Relaxed structures from a DFT study of a vacancy of C next to interstitial H in SiC (P63mc); 4H polytype

They can include metastable forms, forms that only their symmetry keeps from distorting, and reference structures, such as a clean host or a free molecule. Many lattices were held, and may come from another functional. Learned potentials proposed many of the starting structures, and made any amorphous part.

A supercell with the defect (79 C, 1 H and 80 Si atoms, net moment 1 μB), relaxed in r2SCAN:
160
Lattice="-6.1558 10.6622 0 7.6948 -2.6655 -10.0772 -12.3116 -5.3311 0" pbc="T T T"
Si 1.543 -2.666 -10.075
Si -3.071 0.006 -10.072
Si 0.014 -0.004 -10.059
Si 3.087 -0.006 -10.075
Si -4.626 2.667 -10.069
Si -1.539 2.666 -10.052
Si 1.55 2.654 -10.061
Si -3.082 5.334 -10.068
Si 0.001 5.318 -10.072
C -6.163 -5.327 -8.207
C -3.081 -5.328 -8.205
C -7.695 -2.664 -8.191
C -4.623 -2.656 -8.209
C -1.532 -2.662 -8.204
C 1.541 -2.667 -8.186
C 4.62 -2.668 -8.188
C -9.235 0 -8.189
C -6.158 0.004 -8.191
C -3.078 0.001 -8.183
C 0.006 -0.003 -8.175
C 3.079 -0.003 -8.188
C -10.773 2.658 -8.206
C -7.698 2.666 -8.193
C -4.619 2.665 -8.181
C -1.543 2.668 -8.169
C 1.543 2.661 -8.176
C -6.156 5.332 -8.191
C -3.078 5.332 -8.18
C 0 5.33 -8.181
Si -4.632 -6.225 -7.599
Si -6.156 -3.551 -7.569
Si 0 -3.555 -7.56
Si -3.081 -3.537 -7.6
Si -7.696 -0.887 -7.56
Si -4.62 -0.884 -7.561
Si -1.539 -0.892 -7.554
Si 1.542 -0.892 -7.551
Si 4.616 -0.89 -7.563
Si -9.235 1.779 -7.561
Si -6.159 1.78 -7.555
Si 3.081 1.774 -7.554
Si -7.696 4.444 -7.572
Si -4.618 4.443 -7.553
Si 1.539 4.441 -7.553
Si -3.076 7.108 -7.553
Si 0.004 7.109 -7.555
Si -3.079 1.776 -7.549
Si 0 1.775 -7.549
Si -1.538 4.444 -7.546
C -7.703 -6.218 -5.668
C -9.235 -3.556 -5.661
C -6.161 -3.549 -5.671
C -3.09 -3.519 -5.725
C -10.771 -0.887 -5.659
C -7.698 -0.884 -5.664
C -4.624 -0.882 -5.667
C -1.542 -0.905 -5.656
C 1.537 -0.896 -5.659
C -12.301 1.788 -5.656
C -9.232 1.787 -5.664
C -6.159 1.784 -5.661
C -3.074 1.772 -5.656
C 0 1.77 -5.656
C -10.805 4.44 -5.722
C -7.704 4.45 -5.669
C -4.616 4.44 -5.659
C -1.533 4.446 -5.653
C -6.158 7.1 -5.663
C -3.075 7.108 -5.659
Si -9.279 5.364 -5.18
Si -6.169 -5.326 -5.053
Si -4.626 -2.657 -5.051
Si -7.7 -2.661 -5.041
Si -1.552 -2.693 -5.042
Si -12.303 0.011 -5.036
Si -9.233 0.009 -5.04
Si -6.159 0.006 -5.039
Si -3.077 -0.009 -5.037
Si -0.005 -0.014 -5.038
Si 3.072 -0.002 -5.04
Si -13.846 2.67 -5.038
Si -10.758 2.695 -5.042
Si -7.695 2.674 -5.033
Si -4.611 2.661 -5.037
Si -1.534 2.664 -5.035
Si 1.538 2.664 -5.039
Si -6.155 5.326 -5.032
Si -3.074 5.331 -5.035
Si -4.618 7.989 -5.038
H -9.864 5.683 -3.739
C -9.253 -5.335 -3.153
C -10.777 -2.671 -3.152
C -7.707 -2.658 -3.152
C -4.64 -2.645 -3.156
C -9.229 0.016 -3.152
C -6.155 0.004 -3.151
C -0.019 -0.04 -3.15
C -12.36 5.341 -3.158
C -7.751 7.878 -3.151
C -4.62 7.978 -3.15
C -12.286 0.033 -3.149
C -3.07 -0.025 -3.149
C -4.587 2.644 -3.15
C -13.839 2.673 -3.149
C -7.659 2.664 -3.146
C -1.524 2.664 -3.149
C -10.706 2.779 -3.149
C -6.118 5.296 -3.145
C -3.061 5.328 -3.148
Si -10.79 -4.46 -2.523
Si -7.725 -4.436 -2.52
Si -12.299 -1.763 -2.524
Si -9.241 -1.769 -2.523
Si -6.171 -1.766 -2.518
Si -3.085 -1.812 -2.516
Si -13.839 0.898 -2.522
Si -10.738 0.947 -2.521
Si -7.687 0.896 -2.517
Si -4.604 0.871 -2.518
Si -1.538 0.875 -2.522
Si -6.112 3.527 -2.517
Si -3.061 3.549 -2.521
Si -15.392 3.551 -2.52
Si -12.298 3.58 -2.518
Si -9.094 3.677 -2.455
Si -7.715 6.031 -2.467
Si -4.605 6.206 -2.515
Si -10.863 6.257 -2.504
Si -6.182 8.823 -2.521
C -10.778 -4.447 -0.631
C -12.309 -1.771 -0.632
C -9.234 -1.773 -0.631
C -6.157 -1.776 -0.623
C -13.849 0.894 -0.63
C -10.764 0.903 -0.63
C -7.686 0.892 -0.625
C -4.61 0.881 -0.623
C -1.538 0.884 -0.629
C -6.143 3.546 -0.619
C -15.391 3.552 -0.626
C -12.306 3.56 -0.622
C -9.215 3.553 -0.578
C -3.074 3.553 -0.628
C -13.858 6.221 -0.625
C -10.783 6.224 -0.606
C -7.683 6.201 -0.584
C -4.613 6.213 -0.621
C -9.233 8.872 -0.621
C -6.161 8.868 -0.63
Si -10.774 -2.666 -0.015
Si -7.698 -2.664 -0.003
Si -15.384 -0.001 -0.002
Si -12.31 0.009 -0.016
Si -9.226 0.007 -0.01
Si -3.073 -0.009 -0.001
Si -13.849 2.669 -0.003
Si -1.538 2.666 -0.013
Si -15.396 5.329 -0.004
Si -4.618 7.99 -0.002
Si -6.159 10.649 -0.014

A supercell with the defect (47 C, 1 H and 48 Si atoms, net moment 1 μB), relaxed in r2SCAN:
96
Lattice="9.2337 5.3311 0 -9.2337 5.3311 0 0 5.3311 10.0772" pbc="T T T"
Si -4.611 2.663 0.001
Si 1.538 2.659 0.001
Si -6.147 5.324 0.013
Si 6.149 5.331 0.004
Si 1.555 7.994 0.006
Si 0 10.662 0.016
C -1.538 2.66 1.881
C 1.536 2.663 1.892
C -6.155 5.326 1.901
C -3.085 5.335 1.876
C -0.002 5.332 1.878
C 3.078 5.328 1.888
C 6.152 5.331 1.895
C -4.62 7.996 1.89
C -1.547 8.003 1.879
C 1.551 7.995 1.888
C 4.62 7.994 1.893
C -0.005 10.663 1.904
Si 0 1.778 2.526
Si -4.617 4.44 2.522
Si -1.551 4.438 2.486
Si 1.54 4.44 2.511
Si 4.615 4.44 2.525
Si -6.156 7.106 2.525
Si -3.078 7.108 2.514
Si -0.001 7.121 2.488
Si 3.082 7.103 2.524
Si 6.159 7.109 2.524
Si -1.543 9.776 2.524
Si 1.538 9.769 2.527
C -1.568 4.434 4.362
C 1.535 4.445 4.412
C -6.156 7.105 4.419
C -3.078 7.107 4.409
C -0.007 7.135 4.365
C 3.08 7.101 4.419
C 6.164 7.116 4.422
C -4.617 9.773 4.419
C -1.543 9.78 4.416
C 1.535 9.761 4.423
C 4.611 9.771 4.414
C 0.004 12.442 4.421
Si -0.042 5.353 4.911
Si -3.088 5.332 5.029
Si 3.077 5.328 5.047
Si -7.692 7.999 5.047
Si -4.616 7.995 5.039
Si -1.545 8.005 5.029
Si 1.529 7.973 5.037
Si 4.618 7.996 5.041
Si 7.708 8.018 5.037
Si -3.077 10.673 5.042
Si 0 10.662 5.041
Si 3.07 10.655 5.041
H -0.654 5.7 6.356
C 1.484 7.893 6.926
C -4.601 7.987 6.926
C -1.559 8.031 6.92
C 4.62 7.992 6.928
C -6.125 10.636 6.932
C 3.052 10.63 6.928
C -3.063 10.7 6.928
C 0.005 10.661 6.928
C 6.113 10.662 6.919
C 1.578 13.314 6.933
C -1.477 13.43 6.927
Si 1.514 6.048 7.611
Si -1.632 6.272 7.564
Si 3.056 8.835 7.558
Si -6.122 8.868 7.557
Si -3.078 8.912 7.558
Si -0.009 8.868 7.556
Si 6.163 8.904 7.558
Si 1.539 11.544 7.558
Si 4.593 11.539 7.559
Si -4.613 11.556 7.559
Si -1.507 11.595 7.556
Si 0.138 14.324 7.608
C 0 8.881 9.45
C -1.534 11.562 9.447
C -1.55 6.222 9.46
C 1.548 6.208 9.492
C -6.145 8.883 9.454
C -3.077 8.892 9.451
C 3.072 8.877 9.451
C 6.155 8.89 9.451
C 4.612 11.549 9.453
C -4.618 11.553 9.452
C 1.541 11.551 9.452
C 0.017 14.215 9.488
Si -1.54 7.998 10.074
Si 4.616 7.996 10.075
Si -3.078 10.67 10.066
Si 0.003 10.663 10.066
Si 3.076 10.657 10.073
Si -1.536 13.335 10.07

A supercell with the defect (47 C, 1 H and 48 Si atoms, net moment 1 μB), relaxed in HSE06:
96
Lattice="9.2337 5.3311 0 -9.2337 5.3311 0 0 5.3311 10.0772" pbc="T T T"
Si -4.611 2.664 0
Si 1.538 2.659 0.002
Si -6.147 5.325 0.014
Si 6.148 5.332 0.006
Si 1.555 7.994 0.006
Si -0.001 10.663 0.019
C -1.538 2.66 1.881
C 1.535 2.664 1.894
C -6.155 5.327 1.902
C -3.086 5.335 1.873
C -0.004 5.333 1.878
C 3.077 5.328 1.889
C 6.15 5.332 1.896
C -4.621 7.997 1.89
C -1.549 8.005 1.878
C 1.551 7.996 1.887
C 4.62 7.994 1.893
C -0.006 10.664 1.907
Si 0 1.779 2.527
Si -4.617 4.44 2.522
Si -1.554 4.438 2.482
Si 1.538 4.441 2.512
Si 4.614 4.44 2.525
Si -6.157 7.107 2.525
Si -3.079 7.109 2.513
Si -0.002 7.124 2.484
Si 3.082 7.104 2.524
Si 6.159 7.109 2.525
Si -1.544 9.776 2.525
Si 1.538 9.769 2.528
C -1.572 4.434 4.356
C 1.53 4.448 4.416
C -6.158 7.107 4.42
C -3.079 7.108 4.408
C -0.009 7.139 4.358
C 3.079 7.101 4.419
C 6.164 7.117 4.423
C -4.618 9.773 4.42
C -1.545 9.78 4.416
C 1.534 9.761 4.424
C 4.61 9.771 4.414
C 0.003 12.443 4.421
Si -0.049 5.358 4.896
Si -3.089 5.332 5.027
Si 3.076 5.329 5.048
Si -7.694 7.999 5.049
Si -4.617 7.996 5.039
Si -1.546 8.005 5.027
Si 1.528 7.972 5.037
Si 4.618 7.996 5.041
Si 7.709 8.02 5.037
Si -3.078 10.674 5.042
Si -0.001 10.662 5.041
Si 3.069 10.655 5.041
H -0.619 5.676 6.348
C 1.481 7.885 6.927
C -4.599 7.986 6.926
C -1.558 8.027 6.918
C 4.622 7.992 6.928
C -6.123 10.636 6.933
C 3.052 10.628 6.929
C -3.06 10.701 6.929
C 0.006 10.659 6.928
C 6.116 10.662 6.918
C 1.579 13.313 6.934
C -1.472 13.436 6.928
Si 1.513 6.037 7.616
Si -1.632 6.271 7.57
Si 3.054 8.832 7.558
Si -6.121 8.867 7.557
Si -3.077 8.911 7.557
Si -0.009 8.866 7.556
Si 6.165 8.904 7.557
Si 1.54 11.543 7.558
Si 4.594 11.538 7.558
Si -4.612 11.556 7.559
Si -1.505 11.599 7.555
Si 0.147 14.331 7.613
C -0.001 8.881 9.45
C -1.535 11.563 9.447
C -1.551 6.223 9.463
C 1.547 6.208 9.494
C -6.145 8.884 9.454
C -3.077 8.892 9.45
C 3.071 8.877 9.451
C 6.155 8.891 9.451
C 4.612 11.549 9.453
C -4.619 11.554 9.452
C 1.541 11.551 9.452
C 0.017 14.216 9.491
Si -1.541 7.999 10.074
Si 4.616 7.996 10.074
Si -3.078 10.671 10.064
Si 0.002 10.663 10.064
Si 3.075 10.657 10.073
Si -1.537 13.336 10.069

A supercell with the defect (47 C, 1 H and 48 Si atoms, net moment 1 μB), relaxed in PBEsol:
96
Lattice="9.2337 5.3311 0 -9.2337 5.3311 0 0 5.3311 10.0772" pbc="T T T"
Si -4.61 2.663 0.001
Si 1.538 2.659 0
Si -6.147 5.324 0.012
Si 6.148 5.331 0.004
Si 1.555 7.994 0.004
Si 0 10.662 0.018
C -1.537 2.659 1.881
C 1.536 2.663 1.893
C -6.155 5.326 1.902
C -3.085 5.335 1.875
C -0.002 5.332 1.879
C 3.078 5.328 1.888
C 6.152 5.331 1.895
C -4.62 7.996 1.89
C -1.548 8.004 1.879
C 1.552 7.995 1.887
C 4.621 7.994 1.893
C -0.005 10.663 1.906
Si 0 1.778 2.527
Si -4.616 4.44 2.522
Si -1.551 4.438 2.484
Si 1.54 4.44 2.511
Si 4.615 4.44 2.525
Si -6.157 7.106 2.525
Si -3.079 7.108 2.514
Si -0.001 7.122 2.486
Si 3.083 7.103 2.524
Si 6.16 7.109 2.524
Si -1.543 9.775 2.525
Si 1.539 9.768 2.528
C -1.568 4.433 4.362
C 1.536 4.444 4.413
C -6.156 7.105 4.419
C -3.078 7.107 4.409
C -0.006 7.136 4.365
C 3.08 7.101 4.419
C 6.165 7.116 4.422
C -4.616 9.773 4.419
C -1.543 9.779 4.416
C 1.535 9.76 4.424
C 4.611 9.771 4.414
C 0.004 12.442 4.421
Si -0.038 5.351 4.906
Si -3.087 5.332 5.029
Si 3.078 5.328 5.047
Si -7.692 7.998 5.048
Si -4.616 7.995 5.039
Si -1.545 8.004 5.029
Si 1.53 7.974 5.038
Si 4.618 7.996 5.041
Si 7.709 8.017 5.038
Si -3.077 10.673 5.042
Si 0 10.662 5.041
Si 3.07 10.655 5.041
H -0.647 5.694 6.365
C 1.482 7.888 6.927
C -4.6 7.987 6.926
C -1.558 8.031 6.92
C 4.62 7.993 6.928
C -6.128 10.638 6.932
C 3.05 10.629 6.928
C -3.062 10.703 6.929
C 0.005 10.661 6.928
C 6.114 10.661 6.919
C 1.575 13.316 6.933
C -1.474 13.434 6.928
Si 1.504 6.046 7.606
Si -1.635 6.273 7.569
Si 3.053 8.832 7.557
Si -6.123 8.869 7.557
Si -3.079 8.913 7.558
Si -0.008 8.869 7.556
Si 6.162 8.902 7.558
Si 1.538 11.546 7.558
Si 4.592 11.538 7.559
Si -4.615 11.556 7.559
Si -1.506 11.6 7.555
Si 0.135 14.335 7.603
C 0 8.882 9.449
C -1.534 11.562 9.447
C -1.548 6.221 9.459
C 1.547 6.208 9.49
C -6.145 8.884 9.453
C -3.077 8.892 9.451
C 3.072 8.878 9.451
C 6.155 8.89 9.451
C 4.613 11.55 9.452
C -4.619 11.554 9.452
C 1.541 11.552 9.451
C 0.017 14.216 9.486
Si -1.54 7.999 10.073
Si 4.616 7.996 10.074
Si -3.077 10.671 10.064
Si 0.003 10.664 10.065
Si 3.076 10.657 10.072
Si -1.537 13.336 10.069

A supercell with the defect (47 C, 1 H and 48 Si atoms, net moment 1 μB), relaxed in RPBE:
96
Lattice="9.2337 5.3311 0 -9.2337 5.3311 0 0 5.3311 10.0772" pbc="T T T"
Si -4.611 2.664 0.001
Si 1.537 2.658 -0.001
Si -6.148 5.324 0.012
Si 6.148 5.331 0.004
Si 1.554 7.995 0.004
Si 0 10.662 0.017
C -1.537 2.66 1.881
C 1.536 2.663 1.892
C -6.155 5.327 1.901
C -3.085 5.335 1.875
C -0.002 5.332 1.879
C 3.078 5.328 1.888
C 6.152 5.331 1.895
C -4.62 7.996 1.89
C -1.547 8.004 1.879
C 1.551 7.996 1.887
C 4.62 7.994 1.893
C -0.005 10.663 1.906
Si 0 1.778 2.527
Si -4.617 4.44 2.522
Si -1.551 4.438 2.485
Si 1.539 4.44 2.511
Si 4.615 4.44 2.525
Si -6.157 7.106 2.525
Si -3.079 7.108 2.514
Si -0.001 7.121 2.487
Si 3.082 7.103 2.524
Si 6.16 7.109 2.525
Si -1.543 9.775 2.525
Si 1.538 9.768 2.528
C -1.567 4.434 4.363
C 1.536 4.444 4.413
C -6.156 7.105 4.419
C -3.078 7.107 4.408
C -0.007 7.135 4.366
C 3.08 7.101 4.419
C 6.165 7.116 4.422
C -4.616 9.773 4.419
C -1.543 9.779 4.416
C 1.535 9.76 4.424
C 4.611 9.771 4.414
C 0.004 12.442 4.421
Si -0.038 5.35 4.912
Si -3.087 5.332 5.029
Si 3.078 5.328 5.047
Si -7.692 7.998 5.048
Si -4.616 7.995 5.039
Si -1.545 8.004 5.029
Si 1.53 7.973 5.038
Si 4.618 7.996 5.041
Si 7.709 8.018 5.039
Si -3.077 10.673 5.042
Si 0 10.662 5.041
Si 3.07 10.654 5.041
H -0.648 5.694 6.362
C 1.48 7.885 6.927
C -4.6 7.987 6.926
C -1.557 8.029 6.92
C 4.62 7.993 6.928
C -6.129 10.638 6.932
C 3.05 10.628 6.929
C -3.061 10.703 6.929
C 0.005 10.661 6.928
C 6.116 10.661 6.919
C 1.575 13.317 6.933
C -1.472 13.437 6.929
Si 1.497 6.038 7.604
Si -1.627 6.269 7.568
Si 3.051 8.831 7.557
Si -6.123 8.869 7.557
Si -3.078 8.912 7.558
Si -0.008 8.869 7.556
Si 6.163 8.903 7.558
Si 1.537 11.547 7.559
Si 4.593 11.538 7.559
Si -4.616 11.556 7.56
Si -1.506 11.602 7.555
Si 0.138 14.345 7.601
C 0 8.883 9.449
C -1.535 11.563 9.446
C -1.548 6.221 9.46
C 1.546 6.208 9.489
C -6.145 8.884 9.453
C -3.077 8.892 9.451
C 3.071 8.877 9.451
C 6.154 8.89 9.45
C 4.613 11.549 9.452
C -4.62 11.554 9.452
C 1.541 11.552 9.451
C 0.016 14.217 9.485
Si -1.54 7.999 10.073
Si 4.616 7.996 10.074
Si -3.078 10.671 10.064
Si 0.003 10.664 10.064
Si 3.075 10.657 10.072
Si -1.536 13.336 10.068
